Relaxed structures: I-42d ZnGeAs2(100) on Pm-3m BaSnO3(100)

1 cell of ZnGeAs2(100) on 4 of BaSnO3(100), with [010] along [011]; the film is strained by +4.5% and +3.1% in the plane and −3.8% along its normal. The learned potential PET-MAD placed the film on the substrate, for up to three pairs of terminations. DFT then relaxed up to 6 Å on each side of the interface, with the rest of the substrate held and the rest of the film rigid, and the same atoms of each slab alone.

The interface (32 As, 20 Ba, 16 Ge, 60 O, 20 Sn and 16 Zn atoms), relaxed in r2SCAN+rVV10:
164
Lattice="4.1233 4.1233 0 -8.2465 8.2465 0 0 0 53.76" pbc="T T F"
O 2.059 2.06 6.515
O -2.065 6.183 6.515
O 2.059 6.183 6.515
O -2.065 10.307 6.515
Ba -4.122 4.122 6.639
Ba 0.001 4.122 6.639
Ba -8.245 8.245 6.639
Ba -4.122 8.245 6.639
O 0 2.06 8.575
Sn 2.06 2.059 8.554
O -2.061 4.122 8.576
O 2.062 4.122 8.576
O -4.123 6.183 8.575
Sn -2.063 6.183 8.554
O 0 6.183 8.575
Sn 2.061 6.183 8.554
O -6.184 8.245 8.576
O -2.061 8.245 8.576
O -4.123 10.306 8.575
Sn -2.063 10.306 8.554
O -2.063 2.062 10.625
O 2.061 2.062 10.625
O -6.186 6.185 10.625
O -2.063 6.185 10.625
Ba -0.003 4.12 10.654
Ba 4.121 4.12 10.654
Ba -4.126 8.244 10.654
Ba -0.002 8.244 10.654
Sn -2.062 2.062 12.688
O 0 2.062 12.688
Sn 2.062 2.062 12.688
O -2.062 4.123 12.688
O 2.062 4.123 12.688
Sn -6.185 6.185 12.688
O -4.123 6.185 12.688
Sn -2.062 6.185 12.688
O 0 6.185 12.688
O -6.185 8.246 12.688
O -2.062 8.246 12.688
O -4.123 10.308 12.688
Ba 0 0 14.75
O -2.062 2.062 14.75
O 2.062 2.062 14.75
Ba -4.123 4.123 14.75
Ba 0 4.123 14.75
O -6.185 6.185 14.75
O -2.062 6.185 14.75
Ba -4.123 8.246 14.75
Sn -2.062 2.062 16.811
O 0 2.062 16.811
Sn 2.062 2.062 16.811
O -2.062 4.123 16.811
O 2.062 4.123 16.811
Sn -6.185 6.185 16.811
O -4.123 6.185 16.811
Sn -2.062 6.185 16.811
O 0 6.185 16.811
O -6.185 8.246 16.811
O -2.062 8.246 16.811
O -4.123 10.308 16.811
Ba 0 0 18.873
O -2.062 2.062 18.873
O 2.062 2.062 18.873
Ba -4.123 4.123 18.873
Ba 0 4.123 18.873
O -6.185 6.185 18.873
O -2.062 6.185 18.873
Ba -4.123 8.246 18.873
O -2.059 4.125 20.837
Sn -2.058 2.074 20.92
O 0.007 2.062 20.918
Sn -6.188 6.193 20.942
O -4.129 6.186 20.934
Sn -2.062 6.175 20.932
O 0.002 6.186 20.918
O -6.186 8.245 20.867
Sn -6.183 10.299 20.934
O -4.124 10.307 20.934
O 2.07 4.121 21.003
O -2.069 8.249 21.01
O -2.043 2.226 22.959
Ba -4.1 4.118 22.991
Ba -0.016 4.142 22.981
O -2.056 6.01 22.983
O -6.2 6.362 23.025
Ba -4.141 8.228 22.999
Ba -8.229 8.254 22.988
O -6.188 10.144 23.008
O 2.076 4.176 24.742
O -2.07 8.196 24.7
O 0.005 2.059 24.979
Sn 2.054 2.217 25.024
O -4.128 6.188 24.973
Sn -2.046 6.223 25.03
O 0.021 6.178 24.955
Sn 2.067 6.159 24.983
O -4.138 10.322 24.997
Sn -2.059 10.143 25.05
O -2.068 4.108 25.267
O -6.184 8.284 25.453
Zn -2.137 4.122 27.217
Ge -6.253 8.222 27.225
As -2.074 6.423 27.821
As -2.094 10.106 27.804
As 1.991 2.253 27.859
As 2.018 5.932 27.881
Zn -4.118 6.131 29.182
Ge -0.084 6.151 29.2
Zn -4.133 10.346 29.243
Ge -0.077 2.122 29.27
As -4.158 8.232 30.548
As 0.009 0.037 30.602
As -0.042 8.215 30.581
As -0.053 4.151 30.658
Zn 2.044 4.125 31.947
Ge -2.094 8.254 31.936
Zn -2.132 4.135 31.961
Ge -6.191 8.254 31.959
As 2.014 2.063 33.313
As -2.078 6.196 33.313
As 2.03 6.193 33.295
As -2.092 10.316 33.329
Ge -0.039 2.071 34.677
Zn -4.145 6.187 34.673
Ge -0.025 6.189 34.677
Zn -4.164 10.321 34.67
As 4.107 4.135 36.034
As -0.048 8.248 36.035
As -4.155 8.254 36.017
As -0.03 4.131 36.05
Zn -2.102 4.136 37.391
Zn 2.04 4.125 37.395
Ge -6.21 8.251 37.398
Ge -2.1 8.256 37.399
As 2.03 6.193 38.738
As 2.014 2.063 38.756
As -2.078 6.196 38.756
As -2.092 10.316 38.772
Ge -0.039 2.071 40.12
Zn -4.145 6.187 40.116
Ge -0.025 6.189 40.12
Zn -4.164 10.321 40.113
As -0.03 4.131 41.493
As 4.107 4.135 41.477
As -0.048 8.248 41.478
As -4.155 8.254 41.46
Zn -2.102 4.136 42.834
Zn 2.04 4.125 42.838
Ge -6.21 8.251 42.841
Ge -2.1 8.256 42.842
As -2.063 2.068 44.122
As 2.026 2.059 44.202
As -2.074 6.2 44.198
As -2.096 10.322 44.239
Ge 0.037 6.115 45.516
Ge -0.05 2.016 45.579
Zn -4.156 6.175 45.605
Zn -4.186 10.475 45.647
Ge -2.339 8.053 46.883
As -0.277 4.104 46.955
As -0.02 8.129 47.004
As -4.531 8.268 47.104
As -8.016 8.362 47.104
Zn 2.049 4.133 47.244

The strained slab of I-42d ZnGeAs2(100) alone (32 As, 16 Ge and 16 Zn atoms), relaxed in r2SCAN+rVV10:
64
Lattice="4.1233 4.1233 0 -8.2465 8.2465 0 0 0 33.6" pbc="T T F"
Zn -2.075 4.123 6.915
As -2.059 9.954 7.025
As -1.964 6.426 7.07
As 1.899 2.088 7.189
As 2.01 5.924 7.242
Ge -6.346 8.025 7.193
Zn -3.982 6.161 8.542
Ge -0.081 6.149 8.616
Zn -4.122 10.355 8.603
Ge -0.107 2.102 8.702
As -4.117 8.255 9.94
As 4.091 4.151 10.032
As -0.046 8.238 9.968
As -0.049 4.148 10.075
Ge -6.184 8.253 11.348
Ge -2.075 8.26 11.349
Zn -2.137 4.136 11.357
Zn 2.023 4.117 11.376
As 2.02 2.063 12.718
As -2.071 6.196 12.717
As 2.037 6.192 12.7
As -2.085 10.315 12.733
Ge -0.032 2.071 14.082
Zn -4.138 6.187 14.078
Ge -0.018 6.189 14.081
Zn -4.157 10.321 14.074
As -0.009 0.011 15.439
As -0.041 8.248 15.439
As -4.148 8.254 15.421
As -0.024 4.13 15.455
Zn -2.095 4.136 16.796
Zn 2.046 4.125 16.799
Ge -6.203 8.251 16.803
Ge -2.094 8.256 16.803
As 2.037 6.192 18.143
As 2.02 2.063 18.161
As -2.071 6.196 18.16
As -2.085 10.315 18.176
Ge -0.032 2.071 19.525
Zn -4.138 6.187 19.521
Ge -0.018 6.189 19.524
Zn -4.157 10.321 19.517
As -0.009 0.011 20.882
As -0.024 4.13 20.898
As -0.041 8.248 20.882
As -4.148 8.254 20.864
Zn -2.095 4.136 22.239
Zn 2.046 4.125 22.242
Ge -6.203 8.251 22.246
Ge -2.094 8.256 22.247
As -2.056 2.067 23.527
As 2.033 2.058 23.606
As -2.067 6.2 23.602
As -2.09 10.321 23.643
Ge 0.044 6.115 24.921
Ge -0.044 2.015 24.984
Zn -4.15 6.175 25.01
Zn -4.179 10.475 25.052
Ge -2.333 8.053 26.287
As -0.27 4.103 26.359
As -0.014 8.128 26.408
As -4.524 8.268 26.509
As -8.009 8.361 26.508
Zn 2.056 4.133 26.649

The interface (32 As, 20 Ba, 16 Ge, 60 O, 20 Sn and 16 Zn atoms), relaxed in r2SCAN+rVV10:
164
Lattice="4.1233 4.1233 0 -8.2465 8.2465 0 0 0 56" pbc="T T F"
O -0.001 2.059 7.572
Sn 2.06 2.06 7.591
O -2.059 4.122 7.572
O 2.064 4.122 7.572
O -4.124 6.182 7.572
Sn -2.063 6.184 7.591
O -0.001 6.182 7.572
Sn 2.06 6.184 7.591
O -6.182 8.245 7.572
O -2.059 8.245 7.572
O -4.124 10.306 7.572
Sn -2.063 10.307 7.591
O 2.062 2.061 9.617
Ba -0.002 4.12 9.563
O -2.062 6.184 9.617
O 2.062 6.184 9.617
Ba -4.125 8.243 9.563
Ba -0.002 8.243 9.563
O -2.062 10.307 9.617
Ba -4.125 12.366 9.563
O 0.001 2.061 11.673
O -2.059 4.122 11.674
O 2.064 4.122 11.674
O -4.122 6.184 11.673
Sn -2.061 6.183 11.679
O 0.001 6.184 11.673
Sn 2.062 6.183 11.679
O -6.183 8.245 11.674
O -2.059 8.245 11.674
Sn -6.184 10.306 11.679
O -4.123 10.308 11.673
Sn -2.061 10.306 11.679
Ba 0 0 13.734
O -2.062 2.062 13.734
O 2.062 2.062 13.734
Ba -4.123 4.123 13.734
Ba 0 4.123 13.734
O -6.185 6.185 13.734
O -2.062 6.185 13.734
Ba -4.123 8.246 13.734
Sn -2.062 2.062 15.795
O 0 2.062 15.795
Sn 2.062 2.062 15.795
O -2.062 4.123 15.795
O 2.062 4.123 15.795
Sn -6.185 6.185 15.795
O -4.123 6.185 15.795
Sn -2.062 6.185 15.795
O 0 6.185 15.795
O -6.185 8.246 15.795
O -2.062 8.246 15.795
O -4.123 10.308 15.795
Ba 0 0 17.857
O -2.062 2.062 17.857
O 2.062 2.062 17.857
Ba -4.123 4.123 17.857
Ba 0 4.123 17.857
O -6.185 6.185 17.857
O -2.062 6.185 17.857
Ba -4.123 8.246 17.857
Sn -2.062 2.062 19.918
O 0 2.062 19.918
Sn 2.062 2.062 19.918
O -2.062 4.123 19.918
O 2.062 4.123 19.918
Sn -6.185 6.185 19.918
O -4.123 6.185 19.918
Sn -2.062 6.185 19.918
O 0 6.185 19.918
O -6.185 8.246 19.918
O -2.062 8.246 19.918
O -4.123 10.308 19.918
O -2.088 2.089 22.004
O 2.064 2.065 21.96
Ba -4.124 4.126 21.955
Ba 0.013 4.109 21.966
O -2.063 6.182 21.959
Ba -4.136 8.261 21.963
O -2.038 10.28 22.004
Ba -4.123 12.367 21.973
O 0.017 2.069 24.025
Sn 2.058 2.058 24.033
O 2.061 4.098 24.009
Sn -2.059 6.189 23.994
O -6.179 8.263 23.987
O -4.144 10.301 24.041
O -2.064 4.167 24.101
Sn -6.187 6.189 24.067
O -4.076 6.179 24.108
O -0.044 6.193 24.099
Sn 2.062 6.18 24.061
O -2.061 8.212 24.077
Ba -4.113 4.115 26.047
O -6.178 6.22 26.039
O 2.058 6.152 26.027
Ba -4.165 8.28 26.038
Ba 0.037 4.087 26.07
Ba 4.112 4.131 26.054
O -6.208 10.273 26.153
O -2.036 6.243 26.376
Ge -2.123 6.17 28.203
Zn -6.145 10.301 28.17
As -2.06 3.959 28.883
As 2.179 4.317 28.943
As -2.18 8.438 28.953
As -6.174 8.029 29.063
Zn 0.078 4.094 30.324
Zn -4.077 4.183 30.384
Ge -4.158 12.323 30.421
Ge -4.147 8.287 30.478
As -0.016 2.05 31.734
As 0.01 6.186 31.689
As -4.104 6.207 31.785
As -4.117 10.32 31.857
Ge -2.063 2.078 33.098
Zn 2.021 2.079 33.117
Zn -6.159 6.187 33.137
Ge -2.029 6.19 33.11
As -2.054 4.134 34.495
As 2.083 4.138 34.479
As -6.179 8.257 34.462
As -2.072 8.252 34.479
Zn -4.126 4.139 35.836
Zn 0.016 4.129 35.839
Ge -8.234 8.254 35.843
Ge -4.124 8.259 35.844
As -0.01 2.067 37.201
As -4.102 6.199 37.201
As 0.006 6.196 37.183
As -4.116 10.319 37.217
Ge -2.063 2.074 38.565
Zn 2.059 2.078 38.557
Zn -6.169 6.19 38.561
Ge -2.049 6.193 38.565
As -2.054 4.134 39.938
As 2.083 4.138 39.922
As -6.179 8.257 39.905
As -2.072 8.252 39.922
Zn -4.126 4.139 41.279
Zn 0.016 4.129 41.282
Ge -8.234 8.254 41.286
Ge -4.124 8.259 41.287
As -0.01 2.067 42.644
As -4.102 6.199 42.644
As 0.006 6.196 42.626
As -4.116 10.319 42.66
Ge -2.063 2.074 44.008
Zn 2.059 2.078 44
Zn -6.169 6.19 44.004
Ge -2.049 6.193 44.008
As -6.148 8.256 45.289
As -2.059 4.14 45.405
As 2.087 4.142 45.364
As -2.06 8.247 45.368
Ge -8.172 8.18 46.683
Ge -4.136 8.204 46.746
Zn 0.004 4.116 46.771
Zn -4.148 4.293 46.813
Ge 1.822 5.995 48.049
As -4.362 10.292 48.121
As 0.017 1.947 48.17
As -0.37 6.21 48.27
As -3.855 6.303 48.27
Zn -6.16 6.198 48.41

The interface (32 As, 20 Ba, 16 Ge, 60 O, 20 Sn and 16 Zn atoms), relaxed in r2SCAN+rVV10:
164
Lattice="4.1233 4.1233 0 -8.2465 8.2465 0 0 0 56" pbc="T T F"
O 2.059 2.06 7.207
O -2.065 6.183 7.207
O 2.059 6.183 7.207
O -2.065 10.307 7.207
Ba -4.122 4.122 7.331
Ba 0.001 4.122 7.331
Ba -8.245 8.245 7.331
Ba -4.122 8.245 7.331
Sn 2.06 2.059 9.246
Sn -2.063 6.183 9.246
Sn 2.061 6.183 9.246
Sn -2.063 10.306 9.246
O 0 2.06 9.268
O -2.061 4.122 9.268
O 2.062 4.122 9.268
O -4.123 6.183 9.268
O 0 6.183 9.268
O -6.184 8.245 9.268
O -2.061 8.245 9.268
O -4.123 10.306 9.268
O -2.063 2.062 11.317
O 2.061 2.062 11.317
Ba -0.003 4.12 11.346
Ba 4.121 4.12 11.346
O -6.186 6.185 11.317
O -2.063 6.185 11.317
Ba -4.126 8.244 11.346
Ba -0.002 8.244 11.346
Sn -2.062 2.062 13.38
O 0 2.062 13.38
Sn 2.062 2.062 13.38
O -2.062 4.123 13.38
O 2.062 4.123 13.38
Sn -6.185 6.185 13.38
O -4.123 6.185 13.38
Sn -2.062 6.185 13.38
O 0 6.185 13.38
O -6.185 8.246 13.38
O -2.062 8.246 13.38
O -4.123 10.308 13.38
Ba 0 0 15.442
O -2.062 2.062 15.442
O 2.062 2.062 15.442
Ba -4.123 4.123 15.442
Ba 0 4.123 15.442
O -6.185 6.185 15.442
O -2.062 6.185 15.442
Ba -4.123 8.246 15.442
Sn -2.062 2.062 17.503
O 0 2.062 17.503
Sn 2.062 2.062 17.503
O -2.062 4.123 17.503
O 2.062 4.123 17.503
Sn -6.185 6.185 17.503
O -4.123 6.185 17.503
Sn -2.062 6.185 17.503
O 0 6.185 17.503
O -6.185 8.246 17.503
O -2.062 8.246 17.503
O -4.123 10.308 17.503
Ba 0 0 19.565
O -2.062 2.062 19.565
O 2.062 2.062 19.565
Ba -4.123 4.123 19.565
Ba 0 4.123 19.565
O -6.185 6.185 19.565
O -2.062 6.185 19.565
Ba -4.123 8.246 19.565
O 2.082 4.146 21.526
Sn 2.099 2.122 21.633
O -2.087 4.123 21.642
Sn -6.184 6.208 21.645
O -4.144 6.23 21.631
Sn -2.072 6.191 21.605
O -0.018 6.183 21.589
Sn 2.053 6.183 21.617
O -2.045 8.269 21.634
O -4.098 10.331 21.559
O 0.033 2.09 21.659
O -6.161 8.294 21.714
Ba -0.064 4.123 23.643
O -2.117 6.197 23.636
Ba -4.076 8.29 23.632
Ba 0.095 0.123 23.654
O 2.302 2.362 23.732
O 2.041 6.08 23.652
Ba -0.032 8.206 23.711
O -2.215 10.318 23.766
O 0.136 2.209 25.496
O -4.147 6.14 25.504
O -0.124 6.137 25.54
O -5.934 8.453 25.532
O -2.145 3.939 25.679
Sn -2.117 6.173 25.67
Sn 2.093 2.154 25.799
Sn 2.055 5.961 25.769
Sn -6.122 6.496 25.822
O -2.158 8.226 25.802
O -4.082 10.898 26.158
O 1.939 3.213 27.501
As -1.953 4.38 27.516
As -2.124 8.655 27.623
Zn -4.49 11.623 28.144
Zn 0.31 3.667 28.414
Ge -4.396 7.816 28.423
Ge 0.063 8.015 28.629
As 0.041 1.526 29.605
As 0.139 5.804 29.759
As -4.098 9.889 29.829
As -4.033 5.911 30.019
Ge 2.187 5.796 31.112
Ge -6.18 9.952 31.095
Zn -1.893 5.811 31.212
Zn -2.052 10.018 31.228
As -1.984 3.719 32.512
As 2.102 3.753 32.501
As -1.989 7.907 32.501
As -6.123 7.957 32.539
Zn 0.056 3.772 33.871
Ge -4.051 7.887 33.878
Ge 0.058 7.892 33.879
Zn -4.048 12.008 33.875
As 0.065 1.706 35.218
As 0.081 5.832 35.236
As -4.075 9.946 35.236
As -4.057 5.829 35.252
Zn -1.987 5.823 36.596
Ge 2.133 5.826 36.6
Ge -6.127 9.954 36.6
Zn -2.005 9.957 36.593
As -1.996 7.89 37.94
As -2.013 3.761 37.958
As 2.128 3.767 37.973
As -6.104 7.894 37.957
Zn 0.056 3.772 39.314
Ge -4.051 7.887 39.321
Ge 0.058 7.892 39.322
Zn -4.048 12.008 39.318
As 0.065 1.706 40.661
As -4.057 5.829 40.695
As 0.081 5.832 40.679
As -4.075 9.946 40.679
Zn -1.987 5.823 42.039
Ge 2.133 5.826 42.043
Ge -6.127 9.954 42.043
Zn -2.005 9.957 42.036
As -2.013 3.761 43.401
As 2.128 3.767 43.416
As -6.104 7.894 43.4
As -1.996 7.89 43.383
Zn 0.076 3.878 44.666
Ge -4.03 7.829 44.787
Ge 0.001 7.864 44.825
Zn -4.039 11.941 44.773
As 0.16 1.808 45.842
As 0.216 5.806 46.193
As -4.135 9.839 46.166
As -4.053 5.788 46.29
Zn -1.827 4.708 47.111
Zn -6.287 6.51 47.301
Ge -1.715 2.115 47.379
Ge -6.23 10.19 47.455
As 2.851 4.13 48.814
As -7.001 8.248 48.895

The strained slab of I-42d ZnGeAs2(100) alone (32 As, 16 Ge and 16 Zn atoms), relaxed in r2SCAN+rVV10:
64
Lattice="4.1233 4.1233 0 -8.2465 8.2465 0 0 0 35.84" pbc="T T F"
As -2.292 4.973 6.999
As -2.277 7.495 7.093
Ge -0.091 8.327 8.45
Ge -4.388 7.949 8.524
Zn -0.55 4.263 8.565
Zn -6.982 8.056 8.753
As 0.196 2.041 9.54
As 0.241 6.232 9.724
As -3.956 10.15 9.674
As -4.114 6.068 10.056
Ge -6.014 10.391 11.022
Ge -1.838 1.991 11.054
Zn -1.874 6.103 11.096
Zn -2.069 10.274 11.262
As -1.902 4.037 12.456
As 2.212 4.111 12.474
As -1.945 8.166 12.477
As -6.055 8.322 12.451
Ge -3.995 4.078 13.833
Zn 0.126 4.082 13.825
Zn -8.102 8.194 13.828
Ge -3.981 8.197 13.832
As 0.135 2.015 15.172
As -3.987 6.138 15.205
As 0.151 6.142 15.19
As -4.005 10.256 15.19
Zn -6.059 6.143 16.546
Zn -1.917 6.133 16.55
Ge -1.92 2.012 16.553
Ge -6.057 10.263 16.554
As -1.943 4.071 17.911
As 2.198 4.076 17.927
As -6.034 8.203 17.911
As -1.926 8.2 17.893
Ge -3.995 4.078 19.276
Zn 0.126 4.082 19.268
Zn -8.102 8.194 19.271
Ge -3.981 8.197 19.275
As 0.135 2.015 20.615
As -3.987 6.138 20.648
As 0.151 6.142 20.633
As -4.005 10.256 20.633
Ge -1.92 2.012 21.996
Zn -6.059 6.143 21.989
Zn -1.917 6.133 21.993
Ge -6.057 10.263 21.997
As -1.926 8.2 23.336
As -1.943 4.071 23.354
As 2.198 4.076 23.37
As -6.034 8.203 23.354
Zn 0.146 4.187 24.62
Zn -8.093 8.127 24.727
Ge -3.96 8.139 24.741
Ge 0.071 8.173 24.779
As 0.23 2.117 25.795
As 0.286 6.116 26.147
As -4.065 10.149 26.119
As -3.983 6.097 26.244
Zn -1.757 5.017 27.065
Ge -1.645 2.424 27.332
Zn -6.217 6.819 27.254
Ge 2.087 2.252 27.409
As 2.921 4.44 28.767
As -6.931 8.557 28.848
